Relaxed crystal structures

BaSrAuSn (F-43m), relaxed in r2SCAN:
{"group": "F-43m", "cell": {"a": 8.09}, "sites": [["Ba", "4a", 0, 0, 0], ["Au", "4c", 0.25, 0.25, 0.25], ["Sr", "4b", 0.5, 0.5, 0.5], ["Sn", "4d", 0.75, 0.75, 0.75]]}

LiCaPtSn (F-43m), relaxed in r2SCAN:
{"group": "F-43m", "cell": {"a": 6.748}, "sites": [["Li", "4a", 0, 0, 0], ["Ca", "4c", 0.25, 0.25, 0.25], ["Pt", "4b", 0.5, 0.5, 0.5], ["Sn", "4d", 0.75, 0.75, 0.75]]}

NaMgPtSn (F-43m), relaxed in r2SCAN:
{"group": "F-43m", "cell": {"a": 6.639}, "sites": [["Na", "4a", 0, 0, 0], ["Mg", "4c", 0.25, 0.25, 0.25], ["Pt", "4b", 0.5, 0.5, 0.5], ["Sn", "4d", 0.75, 0.75, 0.75]]}

NaCaPtSn (F-43m), relaxed in r2SCAN:
{"group": "F-43m", "cell": {"a": 6.926}, "sites": [["Na", "4a", 0, 0, 0], ["Ca", "4c", 0.25, 0.25, 0.25], ["Pt", "4b", 0.5, 0.5, 0.5], ["Sn", "4d", 0.75, 0.75, 0.75]]}
